Relaxed point defects in SnHfSe3 (Pnma)

Each is one defect in a periodic cell, named by the atoms that it adds and removes. Nearby atoms may have rearranged, and its site needn't be the most stable one. Unless it was free, the lattice is the bulk crystal's, which may come from another functional.

One interstitial H atom (HHf12Se36Sn12, charge +1), relaxed in r2SCAN+rVV10:
61
Lattice="9.6427 0 0 0 11.4867 0 0 0 14.5401" pbc="T T T"
Se 8.001 2.88 0.142
Se 7.998 6.7 0.146
Se 8 10.529 0.148
Hf 3.399 2.942 0.737
Hf 3.291 6.696 0.732
Hf 3.397 10.452 0.732
Se 4.999 0.955 1.581
Se 5.017 4.805 1.596
Se 5.018 8.597 1.596
Sn 0.478 4.796 2.363
Sn 0.471 8.607 2.357
Sn 0.236 0.964 2.92
Se 2.214 2.822 3.097
Se 2.204 10.578 3.09
Se 2.271 6.703 3.156
Se 7.105 2.876 4.108
Se 7.091 6.703 4.113
Se 7.097 10.523 4.115
Sn 5.303 0.962 4.845
Sn 5.305 4.793 4.87
Sn 5.298 8.613 4.879
Se 0.169 0.956 5.713
Se 0.177 4.781 5.688
Se 0.176 8.623 5.691
Hf 8.158 6.697 6.53
Hf 8.098 2.905 6.554
Hf 8.095 10.489 6.559
Se 3.172 2.88 7.134
Se 3.166 6.704 7.146
Se 3.174 10.526 7.14
Se 6.494 0.957 7.403
Se 6.492 4.803 7.419
Se 6.491 8.593 7.423
Hf 1.576 0.961 8.03
Hf 1.527 4.793 8.009
Hf 1.527 8.616 8.009
Se 9.491 2.85 8.835
Se 9.492 10.552 8.837
Se 9.482 6.7 8.858
Sn 4.389 2.903 9.668
Sn 4.326 6.699 9.718
Sn 4.386 10.492 9.68
Se 2.617 0.959 10.433
Se 2.549 4.772 10.444
Se 2.545 8.628 10.446
Se 7.352 0.958 11.371
Se 7.366 4.784 11.36
Se 7.379 8.621 11.364
Sn 9.143 2.871 12.105
Sn 9.172 6.696 12.108
Sn 9.149 10.536 12.113
H 2.217 0.965 12.91
Se 4.68 2.874 12.96
Se 4.682 6.704 12.972
Se 4.682 10.526 12.958
Hf 6.381 0.96 13.825
Hf 6.375 4.797 13.795
Hf 6.382 8.607 13.799
Se 1.713 0.956 14.309
Se 1.702 4.785 14.373
Se 1.701 8.609 14.371

One interstitial H atom (HHf12Se36Sn12, charge -1), loosely relaxed in r2SCAN+rVV10:
61
Lattice="9.6427 0 0 0 11.4867 0 0 0 14.5401" pbc="T T T"
Se 8.202 10.534 0.027
Se 7.945 2.837 0.196
Se 7.959 6.753 0.178
H 5.653 10.531 0.367
Hf 3.247 2.888 0.666
Hf 3.244 6.668 0.666
Hf 3.647 10.521 0.748
Se 4.948 4.788 1.566
Se 4.973 1.156 1.685
Se 4.978 8.415 1.69
Sn 0.542 0.898 2.333
Sn 0.366 4.791 2.325
Sn 0.543 8.683 2.314
Se 2.186 2.903 3.104
Se 2.184 6.677 3.101
Se 2.397 10.528 3.119
Se 7.091 2.864 4.117
Se 7.098 6.71 4.107
Se 7.022 10.534 4.105
Sn 5.297 4.793 4.797
Sn 5.261 0.98 4.9
Sn 5.266 8.6 4.888
Se 0.154 0.952 5.663
Se 0.17 4.788 5.685
Se 0.155 8.627 5.662
Hf 8.129 2.875 6.547
Hf 8.13 6.696 6.54
Hf 8.103 10.527 6.515
Se 3.134 10.535 7.111
Se 3.16 2.891 7.153
Se 3.157 6.689 7.153
Se 6.489 0.961 7.423
Se 6.478 4.788 7.382
Se 6.49 8.611 7.418
Hf 1.518 0.972 7.963
Hf 1.502 4.789 8.01
Hf 1.518 8.612 7.961
Se 9.464 10.531 8.821
Se 9.467 2.863 8.857
Se 9.466 6.711 8.854
Sn 4.35 10.529 9.739
Sn 4.329 2.875 9.766
Sn 4.328 6.693 9.766
Se 2.523 0.958 10.412
Se 2.521 8.616 10.41
Se 2.513 4.786 10.462
Se 7.416 4.784 11.427
Se 7.33 8.628 11.448
Se 7.337 0.962 11.453
Sn 9.198 10.533 11.921
Sn 9.15 2.831 12.243
Sn 9.143 6.748 12.206
Se 4.593 10.53 12.734
Se 4.705 2.839 12.977
Se 4.701 6.738 12.979
Hf 6.353 4.795 13.839
Hf 6.303 0.767 13.95
Hf 6.309 8.809 13.96
Se 1.602 4.785 14.329
Se 1.779 0.88 14.389
Se 1.788 8.689 14.379

One interstitial H atom (HHf12Se36Sn12, atomic moments summing to 0.7 μB), loosely relaxed in r2SCAN+rVV10:
61
Lattice="9.6427 0 0 0 11.4867 0 0 0 14.5401" pbc="T T T"
Se 8.215 10.539 0.042
Se 7.937 2.836 0.227
Se 7.948 6.752 0.206
H 5.657 10.538 0.38
Hf 3.267 2.876 0.655
Hf 3.268 6.669 0.658
Hf 3.636 10.518 0.729
Se 4.943 4.789 1.579
Se 4.961 1.146 1.698
Se 4.974 8.429 1.693
Sn 0.532 0.921 2.275
Sn 0.363 4.798 2.287
Sn 0.542 8.672 2.263
Se 2.167 2.906 3.083
Se 2.168 6.673 3.084
Se 2.35 10.531 3.089
Se 7.074 2.867 4.137
Se 7.08 6.708 4.131
Se 7.023 10.532 4.12
Sn 5.266 0.972 4.932
Sn 5.294 4.792 4.863
Sn 5.269 8.604 4.922
Se 0.148 0.954 5.654
Se 0.163 4.786 5.68
Se 0.148 8.619 5.656
Hf 8.119 10.529 6.518
Hf 8.138 2.876 6.555
Hf 8.138 6.695 6.551
Se 3.14 2.891 7.142
Se 3.139 6.696 7.141
Se 3.12 10.538 7.101
Se 6.499 0.954 7.433
Se 6.489 4.784 7.412
Se 6.5 8.613 7.428
Hf 1.497 0.971 7.957
Hf 1.484 4.79 8.005
Hf 1.497 8.612 7.956
Se 9.461 10.533 8.837
Se 9.468 2.865 8.867
Se 9.467 6.714 8.868
Sn 4.323 2.877 9.722
Sn 4.32 6.693 9.722
Sn 4.333 10.53 9.694
Se 2.526 0.963 10.399
Se 2.521 4.786 10.448
Se 2.523 8.614 10.398
Se 7.358 0.965 11.474
Se 7.455 4.786 11.454
Se 7.348 8.621 11.466
Sn 9.21 10.525 11.912
Sn 9.15 2.822 12.291
Sn 9.148 6.748 12.252
Se 4.616 10.526 12.733
Se 4.729 2.83 12.968
Se 4.727 6.742 12.973
Hf 6.333 4.796 13.854
Hf 6.303 0.763 13.972
Hf 6.319 8.82 13.979
Se 1.784 0.886 14.341
Se 1.622 4.784 14.307
Se 1.8 8.684 14.339
